Relaxed structures: P63/mmc BaNiO3(11-20) on Fm-3m SrS(100)

2 cells of BaNiO3(11-20) on 5 of SrS(100), with [1-100] along [01-3]; the film is strained by +0.0% and −2.1% in the plane and +0.9% along its normal. The learned potential PET-MAD placed the film on the substrate, for up to three pairs of terminations. DFT then relaxed up to 6 Å on each side of the interface, with the rest of the substrate held and the rest of the film rigid, and the same atoms of each slab alone.

The interface (32 Ba, 32 Ni, 96 O, 30 S and 30 Sr atoms), relaxed in r2SCAN+rVV10:
220
Lattice="4.2603 8.5205 0 -8.5205 4.2603 0 0 0 53.76" pbc="T T F"
Sr -2.126 2.133 7.121
S -8.517 4.264 7.075
S -4.257 4.264 7.075
S 0.004 4.264 7.075
Sr -6.387 6.393 7.121
Sr -2.126 6.393 7.121
Sr 2.134 6.393 7.121
S -4.257 8.524 7.075
S 0.004 8.524 7.075
Sr -2.126 10.653 7.121
S -2.127 2.134 10.078
Sr -8.516 4.264 10.063
Sr -4.255 4.264 10.063
Sr 0.005 4.264 10.063
S -6.387 6.395 10.078
S -2.127 6.395 10.078
S 2.133 6.395 10.078
Sr -4.255 8.524 10.063
Sr 0.005 8.524 10.063
S -2.127 10.655 10.078
S 0 0 13.085
Sr -2.13 2.13 13.085
S -4.26 4.26 13.085
S 0 4.26 13.085
Sr -6.39 6.39 13.085
Sr -2.13 6.39 13.085
Sr 2.13 6.39 13.085
S -4.26 8.521 13.085
S 0 8.521 13.085
Sr -2.13 10.651 13.085
Sr 0 0 16.097
S -2.13 2.13 16.097
Sr -4.26 4.26 16.097
Sr 0 4.26 16.097
S -6.39 6.39 16.097
S -2.13 6.39 16.097
S 2.13 6.39 16.097
Sr -4.26 8.521 16.097
Sr 0 8.521 16.097
S -2.13 10.651 16.097
Sr -2.13 6.389 19.038
Sr -2.183 2.113 19.081
S 0.007 4.293 19.088
S -4.267 8.484 19.089
Sr -2.076 10.665 19.08
S -4.26 12.779 19.146
S -4.246 4.307 19.153
Sr -6.393 6.335 19.162
Sr 2.134 6.442 19.161
S -0.014 8.47 19.153
S -2.043 2.279 21.913
S -2.215 10.494 21.911
Sr -0.034 4.298 21.951
Sr -4.225 8.476 21.953
S 2.093 6.271 22.299
S -6.352 6.502 22.303
Sr 4.259 8.517 22.32
Sr -4.51 3.955 22.797
Sr 0.253 8.813 22.796
S -2.129 6.383 23.171
O -2.956 2.224 24.442
O -7.141 4.33 24.425
O 2.867 8.437 24.423
O -1.317 10.545 24.442
Ni -2.13 1.078 25.638
O -4.689 3.973 25.611
Ba 1.892 6.327 25.623
Ba -6.145 6.43 25.623
Ni 4.254 8.514 25.641
O 0.415 8.796 25.611
Ni -2.143 11.689 25.638
O -0.417 1.827 25.666
Ba -1.817 4.322 25.716
Ba -2.428 8.431 25.718
Ni -0.006 10.645 25.695
O -3.856 10.94 25.667
O -7.139 4.368 26.899
O 2.864 8.399 26.897
O -2.837 2.227 26.955
O -1.435 10.542 26.955
O 0.784 4.142 27.124
O -4.965 8.578 27.124
O -3.464 6.25 27.164
O -0.714 6.47 27.162
Ba -0.371 1.922 28.446
Ba -4.631 4.049 28.44
O -1.66 4.552 28.431
Ni 0.045 5.303 28.404
O 1.752 6.045 28.4
Ni -2.09 6.361 28.424
O -5.931 6.675 28.401
Ni -4.226 7.418 28.404
O -2.519 8.17 28.431
Ni -6.351 8.49 28.386
Ba 0.383 8.706 28.441
Ba -3.878 10.832 28.446
O 0.8 4.133 29.637
O -4.979 8.587 29.638
O -3.48 6.263 29.664
O -0.698 6.458 29.664
O -2.874 2.226 30.027
O -7.135 4.357 30.027
O 2.879 8.402 30.027
O -1.381 10.532 30.027
O -0.423 1.809 31.277
O -4.683 3.939 31.277
Ba -1.771 4.43 31.278
Ba 1.775 6.199 31.278
Ba -6.031 6.561 31.278
Ba -2.486 8.329 31.278
O 0.427 8.819 31.279
Ni 2.132 9.575 31.278
Ni 0.002 10.64 31.278
O -3.834 10.949 31.279
Ni -2.129 11.705 31.278
Ni -4.258 12.771 31.278
O -2.876 2.227 32.529
O -7.136 4.357 32.529
O 2.879 8.404 32.53
O -1.381 10.534 32.53
O 0.749 4.142 32.861
O -3.511 6.272 32.861
O -0.744 6.487 32.861
O -5.005 8.617 32.861
Ba -0.355 1.938 34.112
Ba -4.616 4.069 34.112
O -1.703 4.559 34.113
Ni 0.002 5.314 34.112
O 1.707 6.069 34.112
Ni -2.128 6.38 34.112
O -5.964 6.689 34.113
Ni -4.259 7.445 34.112
O -2.553 8.2 34.112
Ni -6.389 8.51 34.112
Ba 0.359 8.691 34.112
Ba -3.901 10.821 34.112
O 0.749 4.144 35.364
O -3.511 6.274 35.364
O -0.746 6.487 35.363
O -5.006 8.617 35.363
O -2.874 2.226 35.695
O -7.135 4.357 35.695
O 2.879 8.402 35.696
O -1.381 10.532 35.696
O -0.423 1.809 36.946
O -4.683 3.939 36.946
Ba -1.771 4.43 36.947
Ba 1.775 6.199 36.946
Ba -6.031 6.561 36.947
Ba -2.486 8.329 36.946
O 0.427 8.819 36.947
Ni 2.132 9.575 36.947
Ni 0.002 10.64 36.947
O -3.834 10.949 36.947
Ni -2.129 11.705 36.947
Ni -4.258 12.771 36.947
O -2.876 2.227 38.198
O -7.136 4.357 38.198
O 2.879 8.404 38.199
O -1.381 10.534 38.199
O 0.749 4.142 38.53
O -3.511 6.272 38.53
O -0.744 6.487 38.53
O -5.005 8.617 38.53
Ba -0.355 1.938 39.78
Ba -4.616 4.069 39.78
O -1.703 4.559 39.782
Ni 0.002 5.314 39.781
O 1.707 6.069 39.78
Ni -2.128 6.38 39.781
O -5.964 6.689 39.782
Ni -4.259 7.445 39.781
O -2.553 8.2 39.78
Ni -6.389 8.51 39.781
Ba 0.359 8.691 39.781
Ba -3.901 10.821 39.781
O 0.749 4.144 41.033
O -3.511 6.274 41.033
O -0.746 6.487 41.032
O -5.006 8.617 41.032
O -2.878 2.213 41.465
O -7.138 4.343 41.465
O 2.885 8.415 41.466
O -1.376 10.545 41.466
Ba -1.752 4.457 42.598
Ba 1.756 6.17 42.597
Ba -6.012 6.588 42.598
Ba -2.505 8.3 42.597
O -0.419 1.81 42.701
O -4.679 3.94 42.701
O 0.423 8.819 42.705
Ni 2.132 9.575 42.719
Ni 0.002 10.641 42.718
O -3.837 10.949 42.705
Ni -2.128 11.705 42.719
Ni -4.258 12.771 42.718
O -2.876 2.223 43.992
O -7.136 4.353 43.992
O 2.88 8.407 43.994
O -1.38 10.537 43.994
O 0.733 4.126 44.138
O -3.528 6.256 44.138
O -0.74 6.507 44.138
O -5 8.637 44.138
Ba -0.247 2.143 45.355
Ba -4.508 4.274 45.355
Ni 2.124 4.254 45.44
O -1.723 4.543 45.398
Ni -0.006 5.319 45.44
O 1.714 6.092 45.397
Ni -2.136 6.384 45.44
O -5.983 6.673 45.398
Ni -4.266 7.45 45.44
O -2.546 8.222 45.397
Ba 0.25 8.49 45.354
Ba -4.01 10.62 45.354
O 0.741 4.154 46.617
O -3.519 6.284 46.617
O -0.755 6.485 46.619
O -5.015 8.615 46.619

The strained slab of P63/mmc BaNiO3(11-20) alone (32 Ba, 32 Ni and 96 O atoms), relaxed in r2SCAN+rVV10:
160
Lattice="4.2603 8.5205 0 -8.5205 4.2603 0 0 0 35.84" pbc="T T F"
O -2.898 2.218 6.858
O -7.158 4.348 6.858
O 2.867 8.423 6.858
O -1.393 10.553 6.858
Ni 4.245 8.517 8.034
Ni 2.114 9.58 8.034
Ni -0.015 10.647 8.034
Ni -2.146 11.711 8.034
O -0.429 1.831 8.068
O -4.69 3.961 8.068
Ba -1.878 4.221 8.101
Ba -6.139 6.352 8.101
Ba 1.879 6.404 8.101
Ba -2.381 8.534 8.101
O 0.398 8.811 8.068
O -3.862 10.941 8.068
O -2.88 2.255 9.337
O -7.14 4.385 9.337
O 2.849 8.387 9.337
O -1.412 10.517 9.337
O 0.795 4.129 9.508
O -3.465 6.259 9.508
O -0.706 6.453 9.509
O -4.966 8.583 9.509
Ba -0.372 1.901 10.828
Ba -4.632 4.031 10.828
O -1.661 4.543 10.787
Ni 0.044 5.291 10.773
O 1.75 6.039 10.787
Ni -2.086 6.357 10.773
O -5.921 6.673 10.787
Ni -4.216 7.421 10.773
O -2.51 8.169 10.787
Ni -6.346 8.487 10.773
Ba 0.378 8.723 10.828
Ba -3.882 10.853 10.828
O 0.797 4.131 12.021
O -3.464 6.261 12.021
O -0.706 6.45 12.021
O -4.966 8.581 12.021
O -2.875 2.224 12.418
O -7.135 4.355 12.418
O 2.879 8.4 12.418
O -1.381 10.53 12.418
O -0.423 1.807 13.668
O -4.683 3.937 13.668
Ba -1.771 4.428 13.669
Ba 1.775 6.197 13.669
Ba -6.032 6.559 13.669
Ba -2.486 8.327 13.669
O 0.426 8.817 13.67
Ni 2.131 9.573 13.669
Ni 0.001 10.639 13.669
O -3.834 10.947 13.67
Ni -2.129 11.703 13.669
Ni -4.259 12.769 13.669
O -2.876 2.225 14.92
O -7.137 4.355 14.92
O 2.879 8.402 14.921
O -1.381 10.532 14.921
O 0.749 4.14 15.252
O -3.511 6.27 15.252
O -0.745 6.485 15.252
O -5.005 8.615 15.252
Ba -0.356 1.937 16.503
Ba -4.616 4.067 16.503
O -1.704 4.557 16.504
Ni 0.001 5.313 16.503
O 1.707 6.067 16.503
Ni -2.129 6.378 16.503
O -5.964 6.687 16.504
Ni -4.259 7.443 16.503
O -2.553 8.198 16.503
Ni -6.389 8.508 16.503
Ba 0.359 8.689 16.503
Ba -3.901 10.819 16.503
O 0.749 4.142 17.755
O -3.512 6.272 17.755
O -0.746 6.485 17.754
O -5.006 8.615 17.754
O -2.875 2.224 18.086
O -7.135 4.355 18.086
O 2.879 8.4 18.087
O -1.381 10.53 18.087
O -0.423 1.807 19.337
O -4.683 3.937 19.337
Ba -1.771 4.428 19.337
Ba 1.775 6.197 19.337
Ba -6.032 6.559 19.337
Ba -2.486 8.327 19.337
O 0.426 8.817 19.338
Ni 2.131 9.573 19.338
Ni 0.001 10.639 19.337
O -3.834 10.947 19.338
Ni -2.129 11.703 19.338
Ni -4.259 12.769 19.337
O -2.876 2.225 20.589
O -7.137 4.355 20.589
O 2.879 8.402 20.59
O -1.381 10.532 20.59
O 0.749 4.14 20.921
O -3.511 6.27 20.921
O -0.745 6.485 20.921
O -5.005 8.615 20.921
Ba -0.356 1.937 22.171
Ba -4.616 4.067 22.171
O -1.704 4.557 22.173
Ni 0.001 5.313 22.172
O 1.707 6.067 22.171
Ni -2.129 6.378 22.172
O -5.964 6.687 22.173
Ni -4.259 7.443 22.172
O -2.553 8.198 22.171
Ni -6.389 8.508 22.172
Ba 0.359 8.689 22.172
Ba -3.901 10.819 22.172
O 0.749 4.142 23.424
O -3.512 6.272 23.424
O -0.746 6.485 23.423
O -5.006 8.615 23.423
O -2.878 2.211 23.856
O -7.138 4.341 23.856
O 2.884 8.413 23.857
O -1.376 10.543 23.857
Ba -1.752 4.455 24.989
Ba 1.755 6.168 24.988
Ba -6.012 6.586 24.989
Ba -2.505 8.298 24.988
O -0.419 1.808 25.092
O -4.679 3.938 25.092
O 0.423 8.817 25.096
Ni 2.132 9.573 25.11
Ni 0.001 10.639 25.109
O -3.837 10.947 25.096
Ni -2.129 11.703 25.11
Ni -4.259 12.769 25.109
O -2.876 2.221 26.383
O -7.136 4.351 26.383
O 2.88 8.405 26.385
O -1.381 10.536 26.385
O 0.732 4.125 26.529
O -3.528 6.255 26.529
O -0.74 6.505 26.529
O -5 8.636 26.529
Ba -0.248 2.142 27.746
Ba -4.508 4.272 27.746
Ba 0.25 8.488 27.745
Ba -4.01 10.618 27.745
Ni 2.124 4.252 27.831
O -1.723 4.541 27.789
Ni -0.006 5.318 27.831
O 1.714 6.09 27.788
Ni -2.136 6.382 27.831
O -5.984 6.671 27.789
Ni -4.267 7.448 27.831
O -2.546 8.22 27.788
O 0.741 4.152 29.008
O -3.519 6.282 29.008
O -0.755 6.483 29.01
O -5.015 8.613 29.01
